Relaxed structures from a DFT study of these cases, among others:
- tricarbonyl(trimethylenemethane)ruthenium adsorbed on a full inhibitor layer of acetic acid (bound by AcOH + OH* → C2H3O2* + H2O; 5.7 per nm²) on wurtzite CoO(0001) with 5.7 bridging OH per nm² (a model of cobalt's native oxide)
- the reaction [C2H3O2]* + Ru(tmm)(CO)3 → [C2H3O2]Ru(tmm)(CO)2* + CO (Ru(tmm)(CO)3 = tricarbonyl(trimethylenemethane)ruthenium) at a full inhibitor layer of acetic acid (bound by AcOH + OH* → C2H3O2* + H2O; 5.7 per nm²) on wurtzite CoO(0001) with 5.7 bridging OH per nm² (a model of cobalt's native oxide)
- the reaction Ru(tmm)(CO)3 → C7H5O3Ru* + H* (by C-H scission; Ru(tmm)(CO)3 = tricarbonyl(trimethylenemethane)ruthenium) at a full inhibitor layer of acetic acid (bound by AcOH + OH* → C2H3O2* + H2O; 5.7 per nm²) on wurtzite CoO(0001) with 5.7 bridging OH per nm² (a model of cobalt's native oxide)
- the reaction Ru(tmm)(CO)3 → Ru(tmm)(CO)2* + CO (Ru(tmm)(CO)3 = tricarbonyl(trimethylenemethane)ruthenium) at a full inhibitor layer of acetic acid (bound by AcOH + OH* → C2H3O2* + H2O; 5.7 per nm²) on wurtzite CoO(0001) with 5.7 bridging OH per nm² (a model of cobalt's native oxide)
- tricarbonyl(trimethylenemethane)ruthenium adsorbed on a full inhibitor layer of acetic acid (bound by AcOH + OH* → C2H3O2* + H2O; 5.7 per nm²), less one molecule per cell, on wurtzite CoO(0001) with 5.7 bridging OH per nm² (a model of cobalt's native oxide)
- the reaction O-H* + Ru(tmm)(CO)3 → O-Ru(CO)3(tmm·H)* (Ru(tmm)(CO)3 = tricarbonyl(trimethylenemethane)ruthenium) at a full inhibitor layer of acetic acid (bound by AcOH + OH* → C2H3O2* + H2O; 5.7 per nm²), less one molecule per cell, on wurtzite CoO(0001) with 5.7 bridging OH per nm² (a model of cobalt's native oxide)
- the reaction Ru(tmm)(CO)3 → C7H5O3Ru* + H* (by C-H scission, and then H2O leaves to the gas; Ru(tmm)(CO)3 = tricarbonyl(trimethylenemethane)ruthenium) at a full inhibitor layer of acetic acid (bound by AcOH + OH* → C2H3O2* + H2O; 5.7 per nm²), less one molecule per cell, on wurtzite CoO(0001) with 5.7 bridging OH per nm² (a model of cobalt's native oxide)
- the reaction Ru(tmm)(CO)3 → Ru(tmm)(CO)2* + CO (Ru(tmm)(CO)3 = tricarbonyl(trimethylenemethane)ruthenium) at a full inhibitor layer of acetic acid (bound by AcOH + OH* → C2H3O2* + H2O; 5.7 per nm²), less one molecule per cell, on wurtzite CoO(0001) with 5.7 bridging OH per nm² (a model of cobalt's native oxide)

They can include metastable forms and reference structures, such as a clean host or a free molecule. Learned potentials proposed many of the starting structures, and made any amorphous part.

A slab (C21Co48H36O66Ru), relaxed in r2SCAN+rVV10 with the first 40 atoms held:
172
Lattice="12.7368 0 0 -6.3684 11.0304 0 0 0 30" pbc="T T F"
H 1.754 0.906 6
H 8.122 0.905 6.001
H 0.161 3.662 6
H 6.529 3.664 6.001
H -1.429 6.42 6.001
H 4.937 6.42 6
H -3.023 9.176 6.001
H 3.343 9.177 6.001
O 1.616 0.841 6.953
O 7.983 0.842 6.953
O 4.662 0.851 7.036
O 11.029 0.853 7.035
O 0.023 3.599 6.952
O 3.07 3.609 7.035
O 6.391 3.6 6.953
O 9.437 3.61 7.036
O -1.568 6.356 6.953
O 1.477 6.366 7.035
O 4.799 6.357 6.953
O 7.845 6.368 7.035
O -3.161 9.113 6.953
O -0.115 9.124 7.035
O 3.206 9.114 6.953
O 6.253 9.125 7.036
Co -0.131 1.685 7.573
Co 6.237 1.686 7.574
Co -1.722 4.443 7.574
Co 4.645 4.444 7.575
Co -3.314 7.199 7.574
Co 3.053 7.201 7.575
Co -4.906 9.958 7.574
Co 1.461 9.959 7.574
Co 3.227 1.888 7.74
Co 9.595 1.89 7.74
Co 1.635 4.645 7.739
Co 8.002 4.647 7.74
Co 0.044 7.403 7.741
Co 6.411 7.405 7.74
Co -1.549 10.16 7.74
Co 4.818 10.162 7.739
O 6.339 1.85 9.539
O 0.002 1.866 9.508
O -1.69 4.625 9.521
O -3.256 7.347 9.539
O -4.755 10.141 9.514
O 1.595 10.099 9.507
O 4.694 4.597 9.56
O 3.146 7.316 9.55
O 9.555 1.844 9.681
O 3.219 1.85 9.701
O 1.561 4.569 9.696
O 7.823 4.576 9.671
O -0.034 7.319 9.675
O 6.275 7.312 9.686
O -1.619 10.116 9.689
O 4.779 10.102 9.66
Co 1.571 0.94 10.197
Co 7.913 0.902 10.168
Co -0.112 3.694 10.18
Co -1.677 6.439 10.243
Co -3.23 9.168 10.248
Co 0.01 9.19 10.236
Co 3.163 9.159 10.181
Co 6.409 9.192 10.212
Co 11.184 0.932 10.255
Co 6.228 3.657 10.319
Co 9.462 3.722 10.26
Co 1.567 6.424 10.331
Co 4.684 6.383 10.346
Co 7.905 6.425 10.304
Co 4.809 0.93 10.364
Co 3.163 3.689 10.402
O 8.021 0.805 12.1
O 1.596 0.956 12.137
O -0.231 3.671 12.113
O 3.301 9.186 12.115
O 6.487 9.222 12.142
O 11.246 0.888 12.199
O 9.334 3.711 12.205
O -1.608 6.445 12.189
O 7.865 6.404 12.249
O -3.167 9.119 12.205
O 0.058 9.191 12.169
O 4.867 0.909 12.35
O 6.165 3.564 12.263
O 1.523 6.419 12.298
O 4.695 6.355 12.343
O 3.109 3.699 12.377
Co 9.607 1.836 12.642
Co 1.386 4.538 12.813
Co -1.781 4.621 12.831
Co 3.131 7.401 12.841
Co 6.278 7.4 12.796
Co 1.695 10.042 12.786
Co -1.55 10.051 12.833
Co 4.883 10.082 12.828
Co -4.687 10.164 12.815
Co 3.2 1.809 12.878
Co 6.533 1.774 12.9
Co 0.039 1.877 12.86
Co -3.236 7.293 12.861
Co -0.055 7.388 12.92
Co 7.739 4.548 12.975
Co 4.737 4.56 13.257
O 7.695 2.231 14.501
O 6.579 5.044 14.508
H 3.187 5.458 14.528
O 9.823 1.601 14.568
O 0.57 4.542 14.624
O -2.431 4.799 14.692
O 2.773 7.826 14.73
O 6.297 7.871 14.721
O -1.576 9.627 14.729
O 5.163 9.814 14.748
O 1.817 9.861 14.725
O -4.523 10.435 14.738
O 3.017 1.328 14.773
O 0.18 2.331 14.76
H 6.707 5.95 14.833
O -3.322 6.864 14.775
O -0.392 7.712 14.83
H 2.803 3.722 14.996
C 8.719 1.804 15.132
C 0.207 3.501 15.246
C 3.412 4.597 15.17
C 2.451 0.344 15.329
C -2.963 5.772 15.301
C -1.045 8.664 15.349
C 2.294 8.843 15.306
C 5.862 8.918 15.295
C 5.577 2.284 15.968
O 5.583 1.146 16.148
H 4.484 6.864 16.059
Ru 5.393 4.153 16.15
C 8.643 1.549 16.606
C 3.569 4.985 16.56
C -0.185 3.646 16.687
C 2.472 0.306 16.831
H 7.907 0.768 16.788
C -3.188 5.618 16.778
C 4.428 6.086 16.805
C -1.242 8.659 16.839
C 2.31 8.865 16.808
C 6.163 9.076 16.757
H -1.138 3.144 16.85
H 9.617 1.238 16.974
H 9.422 4.572 17.042
H -0.244 4.695 16.963
H -2.294 8.436 17.031
H 7.086 8.557 17.008
H 6.223 10.132 17.008
H 8.306 2.442 17.129
H 8.686 6.202 17.097
H 3.219 9.384 17.123
H 3.398 0.733 17.206
H 1.633 0.905 17.196
H 3.111 2.983 17.24
H 2.323 7.854 17.209
H 1.461 9.427 17.189
H -1.042 9.654 17.235
H -4.02 10.319 17.191
H 0.567 3.153 17.308
H -2.308 5.993 17.304
H -0.616 7.912 17.322
H 5.35 8.632 17.336
C 3.676 3.879 17.46
C 6.57 4.192 17.594
H 4.657 6.354 17.83
H 3.877 4.07 18.508
O 7.161 4.23 18.586
O 5.953 0.778 21.627
C 6.643 0.136 22.243

A slab (C20Co48H36O65Ru), relaxed in r2SCAN+rVV10 with the first 40 atoms held:
170
Lattice="12.7368 0 0 -6.3684 11.0304 0 0 0 30" pbc="T T F"
H 1.754 0.906 6
H 8.122 0.905 6.001
H 0.161 3.662 6
H 6.529 3.664 6.001
H -1.429 6.42 6.001
H 4.937 6.42 6
H -3.023 9.176 6.001
H 3.343 9.177 6.001
O 1.616 0.841 6.953
O 7.983 0.842 6.953
O 4.662 0.851 7.036
O 11.029 0.853 7.035
O 0.023 3.599 6.952
O 3.07 3.609 7.035
O 6.391 3.6 6.953
O 9.437 3.61 7.036
O -1.568 6.356 6.953
O 1.477 6.366 7.035
O 4.799 6.357 6.953
O 7.845 6.368 7.035
O -3.161 9.113 6.953
O -0.115 9.124 7.035
O 3.206 9.114 6.953
O 6.253 9.125 7.036
Co -0.131 1.685 7.573
Co 6.237 1.686 7.574
Co -1.722 4.443 7.574
Co 4.645 4.444 7.575
Co -3.314 7.199 7.574
Co 3.053 7.201 7.575
Co -4.906 9.958 7.574
Co 1.461 9.959 7.574
Co 3.227 1.888 7.74
Co 9.595 1.89 7.74
Co 1.635 4.645 7.739
Co 8.002 4.647 7.74
Co 0.044 7.403 7.741
Co 6.411 7.405 7.74
Co -1.549 10.16 7.74
Co 4.818 10.162 7.739
O 6.343 1.844 9.539
O 0.006 1.859 9.508
O -1.687 4.619 9.521
O -3.252 7.343 9.539
O -4.751 10.136 9.514
O 1.598 10.093 9.508
O 4.698 4.592 9.56
O 3.149 7.313 9.55
O 3.222 1.847 9.702
O 9.559 1.838 9.682
O 1.566 4.564 9.696
O 7.829 4.57 9.671
O -0.033 7.314 9.674
O 6.279 7.309 9.687
O -1.616 10.113 9.689
O 4.782 10.098 9.66
Co 1.575 0.934 10.198
Co 7.918 0.896 10.167
Co -0.108 3.688 10.176
Co -1.675 6.432 10.243
Co -3.225 9.163 10.249
Co 0.013 9.185 10.233
Co 3.167 9.155 10.184
Co 6.412 9.19 10.211
Co 11.188 0.926 10.257
Co 6.232 3.652 10.317
Co 9.467 3.715 10.262
Co 1.571 6.421 10.329
Co 4.687 6.379 10.341
Co 7.909 6.419 10.303
Co 4.813 0.926 10.363
Co 3.168 3.684 10.403
O 8.021 0.798 12.1
O 1.599 0.954 12.138
O -0.228 3.667 12.11
O 3.305 9.182 12.119
O 6.489 9.221 12.142
O 11.249 0.883 12.201
O 9.337 3.703 12.206
O -1.609 6.438 12.19
O 7.87 6.398 12.247
O -3.163 9.114 12.206
O 0.059 9.185 12.167
O 4.869 0.904 12.349
O 6.17 3.559 12.26
O 1.525 6.417 12.296
O 4.694 6.352 12.337
O 3.115 3.696 12.379
Co 9.609 1.828 12.643
Co 1.39 4.535 12.806
Co -1.779 4.614 12.833
Co 3.132 7.398 12.841
Co 6.278 7.397 12.782
Co -1.547 10.046 12.835
Co 1.694 10.035 12.786
Co 4.886 10.079 12.836
Co -4.684 10.162 12.814
Co 3.205 1.805 12.878
Co 6.537 1.77 12.896
Co 0.041 1.875 12.861
Co -3.236 7.288 12.863
Co -0.055 7.383 12.917
Co 7.742 4.543 12.976
Co 4.744 4.559 13.254
O 7.705 2.25 14.494
O 6.568 5.049 14.502
H 3.182 5.443 14.534
O 9.826 1.595 14.569
O 0.58 4.541 14.62
O -2.429 4.797 14.693
O 2.787 7.831 14.731
O 6.291 7.852 14.71
O -1.556 9.632 14.734
O 1.825 9.863 14.725
O -4.507 10.429 14.738
O 3.028 1.324 14.773
O 0.189 2.33 14.76
H 6.686 5.959 14.818
O -3.308 6.867 14.779
O -0.381 7.711 14.827
O 5.184 9.809 14.755
H 2.813 3.702 15
C 8.725 1.818 15.131
C 0.225 3.5 15.246
C 3.408 4.586 15.18
C 2.467 0.337 15.329
C -2.943 5.777 15.306
C 2.318 8.853 15.307
C 5.877 8.903 15.292
C -1.02 8.67 15.351
C 5.594 2.301 15.968
O 5.603 1.163 16.144
H 4.442 6.867 16.073
Ru 5.393 4.169 16.154
C 8.643 1.574 16.606
C 3.559 4.973 16.57
C -0.143 3.644 16.693
C 6.207 9.049 16.749
C 2.496 0.292 16.831
H 7.942 0.761 16.783
C -3.135 5.633 16.789
C 4.402 6.086 16.816
C -1.193 8.671 16.844
C 2.369 8.895 16.807
H -1.114 3.179 16.864
H 7.182 8.609 16.947
H 9.625 1.306 16.987
H -0.158 4.692 16.982
H 6.184 10.097 17.034
H 8.259 2.452 17.121
H 9.422 4.595 17.055
H 8.787 6.265 17.138
H -2.241 8.451 17.058
H 3.282 9.425 17.092
H 3.417 0.73 17.205
H 1.649 0.874 17.203
H 2.4 7.891 17.223
H 1.525 9.457 17.202
H -0.982 9.667 17.233
H -3.979 10.301 17.185
H 3.134 2.963 17.255
H 0.595 3.114 17.299
H -2.215 5.95 17.284
H -0.56 7.925 17.319
H 5.466 8.506 17.338
C 3.686 3.869 17.471
C 6.574 4.239 17.595
H 4.623 6.354 17.843
H 3.885 4.068 18.518
O 7.162 4.302 18.588

A slab (C21Co48H36O66Ru), relaxed in r2SCAN+rVV10 with the first 40 atoms held:
172
Lattice="12.7368 0 0 -6.3684 11.0304 0 0 0 30" pbc="T T F"
H 1.754 0.906 6
H 8.122 0.905 6.001
H 0.161 3.662 6
H 6.529 3.664 6.001
H -1.429 6.42 6.001
H 4.937 6.42 6
H -3.023 9.176 6.001
H 3.343 9.177 6.001
O 1.616 0.841 6.953
O 7.983 0.842 6.953
O 4.662 0.851 7.036
O 11.029 0.853 7.035
O 0.023 3.599 6.952
O 3.07 3.609 7.035
O 6.391 3.6 6.953
O 9.437 3.61 7.036
O -1.568 6.356 6.953
O 1.477 6.366 7.035
O 4.799 6.357 6.953
O 7.845 6.368 7.035
O -3.161 9.113 6.953
O -0.115 9.124 7.035
O 3.206 9.114 6.953
O 6.253 9.125 7.036
Co -0.131 1.685 7.573
Co 6.237 1.686 7.574
Co -1.722 4.443 7.574
Co 4.645 4.444 7.575
Co -3.314 7.199 7.574
Co 3.053 7.201 7.575
Co -4.906 9.958 7.574
Co 1.461 9.959 7.574
Co 3.227 1.888 7.74
Co 9.595 1.89 7.74
Co 1.635 4.645 7.739
Co 8.002 4.647 7.74
Co 0.044 7.403 7.741
Co 6.411 7.405 7.74
Co -1.549 10.16 7.74
Co 4.818 10.162 7.739
O 6.333 1.816 9.533
O -0.03 1.857 9.522
O -1.669 4.625 9.519
O 3.138 7.31 9.547
O -3.259 7.354 9.543
O -4.761 10.134 9.52
O 1.6 10.092 9.509
O 4.716 4.592 9.554
O 3.2 1.838 9.694
O 9.536 1.838 9.679
O 1.55 4.573 9.689
O 7.863 4.594 9.674
O -0.015 7.321 9.677
O 6.295 7.334 9.684
O -1.629 10.096 9.687
O 4.783 10.107 9.671
Co 1.549 0.932 10.199
Co 7.912 0.886 10.192
Co -0.106 3.687 10.207
Co -1.671 6.447 10.219
Co 0.01 9.193 10.239
Co 3.166 9.152 10.188
Co 11.152 0.931 10.294
Co 6.271 3.633 10.252
Co 3.154 3.685 10.348
Co 9.494 3.711 10.263
Co 4.698 6.402 10.299
Co 7.908 6.443 10.324
Co -3.24 9.169 10.278
Co 6.408 9.203 10.258
Co 4.787 0.91 10.354
Co 1.572 6.417 10.357
O 7.981 0.77 12.123
O 1.557 0.959 12.139
O -0.189 3.687 12.145
O 3.293 9.126 12.121
O 11.123 0.904 12.249
O 6.275 3.512 12.201
O 9.403 3.713 12.206
O -1.605 6.466 12.16
O -3.183 9.126 12.24
O 0.053 9.204 12.172
O 6.491 9.235 12.192
O 4.795 0.89 12.326
O 3.083 3.694 12.324
O 1.537 6.394 12.327
O 4.746 6.375 12.282
O 7.846 6.418 12.281
Co 9.495 1.845 12.742
Co -0.023 1.86 12.829
Co -1.734 4.654 12.838
Co 1.705 9.999 12.824
Co 4.848 10.075 12.823
Co 6.475 1.701 12.933
Co 3.164 1.815 12.875
Co 1.414 4.531 12.907
Co 4.755 4.525 12.883
Co 7.786 4.558 12.889
Co -3.225 7.289 12.876
Co 3.163 7.341 12.881
Co -0.044 7.396 12.895
Co 6.298 7.423 12.908
Co -1.557 10.043 12.871
Co -4.687 10.188 12.88
O 9.299 1.788 14.652
O -0.03 2.201 14.741
O -2.241 4.857 14.714
O 1.93 9.713 14.742
O 5.136 9.897 14.74
O 3.013 1.53 14.795
O 7.071 1.488 14.797
O 0.805 4.292 14.755
O 5.113 4.297 14.821
O 7.375 4.493 14.832
O -3.277 6.851 14.773
O -0.347 7.682 14.805
O 2.955 7.709 14.788
O 6.214 7.919 14.802
O -1.494 9.623 14.77
O -4.474 10.603 14.782
C 8.24 1.525 15.288
C 0.194 3.321 15.288
C -2.888 5.77 15.305
C 2.465 8.736 15.341
C 5.809 8.999 15.324
C 2.399 0.578 15.36
C 6.278 4.294 15.388
C -0.984 8.628 15.357
H 2.935 5.633 15.915
C -0.299 3.48 16.698
H 2.359 4.16 16.714
H 4.883 6.697 16.674
C 8.42 1.272 16.755
H -1.286 3.028 16.776
C 9.519 5.556 16.753
C -1.188 8.558 16.843
C 2.532 8.825 16.838
C 6.131 9.225 16.773
C 2.237 0.656 16.851
H 9.453 0.993 16.948
H 9.359 4.498 16.941
C 2.67 5.192 16.872
H -0.332 4.53 16.977
H 8.633 6.127 17.022
H -2.254 8.397 17.023
H 7.169 8.952 16.958
H 5.948 10.263 17.037
H 7.734 0.506 17.103
H 1.172 0.649 17.081
H 3.22 9.63 17.099
H 2.7 1.556 17.247
C 5.39 2.058 17.151
Ru 5.41 3.96 17.153
H 1.802 5.74 17.25
H 1.554 9.094 17.236
O 5.324 0.923 17.306
H 8.201 2.196 17.295
H -0.618 7.742 17.282
H 2.88 7.895 17.278
H -0.922 9.511 17.297
H -3.682 10.809 17.316
H 0.374 2.951 17.377
H -2.38 5.89 17.37
H 5.5 8.585 17.39
C 4.932 6.079 17.562
C 3.795 5.268 17.863
C 6.749 4.036 18.367
H 5.561 6.448 18.366
C 3.84 4.324 18.89
H 3.009 3.639 19.009
O 7.601 4.1 19.146
H 4.476 4.461 19.755

A slab (C21Co48H36O66Ru), relaxed in r2SCAN+rVV10 with the first 40 atoms held:
172
Lattice="12.7368 0 0 -6.3684 11.0304 0 0 0 30" pbc="T T F"
H 1.754 0.906 6
H 8.122 0.905 6.001
H 0.161 3.662 6
H 6.529 3.664 6.001
H -1.429 6.42 6.001
H 4.937 6.42 6
H -3.023 9.176 6.001
H 3.343 9.177 6.001
O 1.616 0.841 6.953
O 7.983 0.842 6.953
O 4.662 0.851 7.036
O 11.029 0.853 7.035
O 0.023 3.599 6.952
O 3.07 3.609 7.035
O 6.391 3.6 6.953
O 9.437 3.61 7.036
O -1.568 6.356 6.953
O 1.477 6.366 7.035
O 4.799 6.357 6.953
O 7.845 6.368 7.035
O -3.161 9.113 6.953
O -0.115 9.124 7.035
O 3.206 9.114 6.953
O 6.253 9.125 7.036
Co -0.131 1.685 7.573
Co 6.237 1.686 7.574
Co -1.722 4.443 7.574
Co 4.645 4.444 7.575
Co -3.314 7.199 7.574
Co 3.053 7.201 7.575
Co -4.906 9.958 7.574
Co 1.461 9.959 7.574
Co 3.227 1.888 7.74
Co 9.595 1.89 7.74
Co 1.635 4.645 7.739
Co 8.002 4.647 7.74
Co 0.044 7.403 7.741
Co 6.411 7.405 7.74
Co -1.549 10.16 7.74
Co 4.818 10.162 7.739
O -0.044 1.848 9.527
O 6.332 1.855 9.536
O -1.658 4.627 9.519
O -3.232 7.36 9.529
O -4.759 10.125 9.512
O 1.608 10.118 9.509
O 4.694 4.579 9.563
O 3.127 7.311 9.556
O 3.192 1.841 9.693
O 9.544 1.836 9.681
O 1.561 4.57 9.697
O 7.86 4.582 9.672
O 0.002 7.32 9.678
O 6.256 7.305 9.68
O -1.608 10.124 9.684
O 4.761 10.111 9.665
Co 1.547 0.929 10.181
Co 7.903 0.915 10.193
Co -0.095 3.684 10.206
Co 9.501 3.71 10.249
Co -1.651 6.448 10.222
Co -3.215 9.178 10.243
Co 0.024 9.198 10.218
Co 3.156 9.151 10.203
Co 6.39 9.191 10.192
Co 11.146 0.923 10.319
Co 6.251 3.662 10.296
Co 4.662 6.373 10.334
Co 7.915 6.449 10.252
Co 4.793 0.941 10.354
Co 3.152 3.673 10.398
Co 1.575 6.406 10.387
O 1.551 0.904 12.119
O 7.946 0.854 12.13
O -0.177 3.664 12.147
O 3.271 9.143 12.139
O 0.063 9.206 12.15
O 6.443 9.2 12.122
O 6.266 3.632 12.249
O 9.428 3.714 12.196
O -1.585 6.471 12.163
O 7.887 6.477 12.201
O -3.14 9.141 12.194
O 4.814 0.941 12.325
O 11.107 0.866 12.281
O 4.662 6.314 12.324
O 3.083 3.643 12.369
O 1.527 6.371 12.364
Co 6.245 7.373 12.743
Co -0.016 1.826 12.795
Co 9.501 1.849 12.765
Co 7.846 4.628 12.826
Co -1.71 4.651 12.825
Co -4.716 10.115 12.786
Co -1.538 10.082 12.826
Co 1.68 10.067 12.781
Co 3.13 1.763 12.917
Co 6.455 1.811 12.949
Co 1.425 4.498 12.948
Co -3.206 7.319 12.851
Co -0.037 7.41 12.906
Co 3.127 7.361 12.93
Co 4.854 10.038 12.861
Co 4.719 4.497 13.15
O 9.338 1.95 14.682
O 0.102 2.1 14.708
O -2.117 4.978 14.71
O 6.263 7.668 14.688
O -1.366 9.78 14.742
O 1.937 10.042 14.711
O -4.491 10.2 14.713
O 3.04 1.092 14.761
O 7.089 1.895 14.814
O 0.774 4.248 14.791
O 7.335 5.001 14.752
O -3.161 6.97 14.774
O -0.26 7.817 14.814
O 2.832 7.985 14.773
O 5.277 9.69 14.756
H 6.441 4.613 14.985
H 7.258 5.952 14.957
H 4.509 2.828 15.077
C 4.558 3.924 15.075
C 2.523 0.077 15.31
C 8.25 1.89 15.322
C 0.239 3.218 15.291
C -2.578 5.983 15.318
C 5.9 8.733 15.288
C -0.77 8.846 15.348
C 2.499 9.075 15.309
H 4.316 6.486 15.802
C 3.531 4.472 15.906
C 3.723 5.805 16.394
H 2.811 2.569 16.638
H -1.394 3.133 16.601
C -0.316 3.28 16.684
C 8.364 1.845 16.816
C -2.403 6.016 16.807
C 6.215 8.802 16.752
C -0.684 8.981 16.842
C 2.802 9.294 16.764
H 3.613 10.022 16.816
C -3.702 10.978 16.798
C 2.904 3.62 16.873
H 7.228 8.439 16.914
H -1.34 6.162 17.005
H 2.934 6.249 16.989
H 3.614 0.367 17.127
H 9.396 1.674 17.112
H 6.101 9.816 17.127
H -3.784 9.936 17.096
H -0.389 9.999 17.095
H 7.718 1.067 17.215
H 8.017 2.798 17.224
H -0.107 4.232 17.16
H -2.698 5.063 17.243
H 1.856 0.504 17.277
H 0.089 2.458 17.275
H -2.975 6.821 17.254
H 5.54 8.133 17.291
H 0.006 8.257 17.268
H 3.108 8.376 17.257
H -1.676 8.821 17.266
H 1.942 9.729 17.268
H 2.137 4.045 17.508
Ru 4.915 4.279 17.465
C 6.565 5.228 17.638
O 7.507 5.849 17.856
C 5.416 2.505 17.984
O 5.565 1.429 18.357
C 4.319 4.806 19.173
O 3.91 5.147 20.189

A slab (C14Co48H30O63), relaxed in r2SCAN+rVV10 with the first 40 atoms held:
155
Lattice="12.7368 0 0 -6.3684 11.0304 0 0 0 25" pbc="T T F"
H 1.754 0.906 6.001
H 8.122 0.905 6.001
H 0.161 3.662 6
H 6.529 3.664 6.001
H -1.429 6.42 6.001
H 4.937 6.42 6.001
H -3.023 9.176 6.001
H 3.343 9.177 6.001
O 1.616 0.841 6.953
O 7.983 0.842 6.953
O 4.662 0.851 7.036
O 11.029 0.853 7.035
O 0.023 3.599 6.952
O 3.07 3.609 7.035
O 6.391 3.6 6.953
O 9.437 3.61 7.036
O -1.568 6.356 6.953
O 1.477 6.366 7.035
O 4.799 6.357 6.953
O 7.845 6.368 7.035
O -3.161 9.113 6.953
O -0.115 9.124 7.035
O 3.206 9.114 6.953
O 6.253 9.125 7.036
Co -0.131 1.685 7.573
Co 6.237 1.686 7.574
Co -1.722 4.443 7.574
Co 4.645 4.444 7.574
Co -3.314 7.199 7.574
Co 3.053 7.201 7.574
Co -4.906 9.958 7.574
Co 1.461 9.959 7.574
Co 3.227 1.888 7.74
Co 9.595 1.89 7.74
Co 1.635 4.645 7.739
Co 8.002 4.647 7.74
Co 0.044 7.403 7.741
Co 6.411 7.405 7.739
Co -1.549 10.16 7.74
Co 4.818 10.162 7.739
O -0.056 1.842 9.537
O 6.342 1.776 9.52
O -1.673 4.592 9.535
O 4.724 4.607 9.536
O 3.126 7.342 9.539
O -3.239 7.357 9.531
O -4.754 10.143 9.522
O 1.595 10.093 9.514
O 3.184 1.849 9.696
O 9.54 1.846 9.695
O 1.581 4.56 9.698
O 7.897 4.584 9.668
O -0.022 7.312 9.674
O 6.291 7.351 9.677
O -1.63 10.076 9.683
O 4.77 10.146 9.681
Co 1.537 0.941 10.212
Co 7.927 0.882 10.216
Co 6.283 3.619 10.173
Co -0.086 3.678 10.202
Co -1.67 6.423 10.211
Co 0.011 9.185 10.238
Co 3.166 9.175 10.208
Co 6.397 9.228 10.235
Co 4.774 0.898 10.322
Co 9.494 3.696 10.341
Co 1.576 6.416 10.334
Co 4.684 6.417 10.264
Co 7.916 6.445 10.269
Co -3.241 9.161 10.281
Co 11.133 0.951 10.38
Co 3.195 3.688 10.377
O 6.298 3.43 12.077
O 3.296 9.156 12.147
O 7.996 0.768 12.153
O 1.527 0.966 12.158
O -0.105 3.699 12.151
O -1.605 6.433 12.152
O 4.686 6.402 12.231
O 7.867 6.441 12.208
O -3.199 9.084 12.245
O 0.051 9.191 12.177
O 6.456 9.255 12.171
O 4.727 0.832 12.281
O 9.387 3.723 12.302
O 1.535 6.396 12.302
O 11.081 0.951 12.362
O 3.241 3.701 12.363
Co 6.408 1.666 12.826
Co -1.678 4.616 12.82
Co 6.273 7.41 12.79
Co 1.692 9.997 12.844
Co -4.701 10.173 12.845
Co 3.148 1.813 12.884
Co -0.026 1.894 12.891
Co 9.435 1.857 12.912
Co 1.536 4.527 12.864
Co 4.905 4.576 12.915
Co 7.729 4.59 12.868
Co -3.221 7.247 12.878
Co -0.048 7.374 12.874
Co 3.135 7.366 12.884
Co -1.575 10.008 12.862
Co 4.849 10.098 12.874
O 6.338 4.878 14.225
O 6.735 1.552 14.742
O -1.987 4.797 14.745
O -3.32 6.615 14.743
O 6.183 7.766 14.722
O 3.036 1.386 14.785
O 8.955 1.935 14.808
O 0.079 2.287 14.802
O 1.232 4.225 14.763
H 6.35 5.672 14.775
O -0.383 7.641 14.787
O 2.884 7.695 14.796
O -1.511 9.593 14.773
O 1.898 9.722 14.772
O 5.17 9.777 14.787
O -4.463 10.465 14.762
C 2.497 0.391 15.345
C 7.836 1.69 15.345
C 0.567 3.321 15.344
C -2.775 5.614 15.298
C -1.006 8.588 15.347
C 5.79 8.815 15.318
C 2.414 8.725 15.356
C 9.627 5.348 16.741
C 2.534 0.343 16.846
C 7.792 1.569 16.843
C 0.375 3.48 16.826
H 9.204 4.344 16.814
C -1.209 8.498 16.836
C 6.09 8.889 16.788
H 7.159 8.729 16.927
C 2.488 8.794 16.856
H -2.252 8.223 17.01
H 7.337 0.612 17.1
H 0.24 4.534 17.063
H 8.923 6.081 17.125
H 3.242 9.539 17.12
H 1.536 0.58 17.221
H 3.25 1.061 17.238
H 7.147 2.353 17.243
H -0.47 2.888 17.169
H 5.798 9.851 17.199
H -3.587 10.365 17.176
H 8.787 1.641 17.273
H 1.283 3.139 17.33
H -2.194 5.355 17.334
H -0.563 7.741 17.276
H 2.758 7.83 17.279
H 5.564 8.083 17.304
H 1.537 9.138 17.26
H -1.043 9.471 17.297
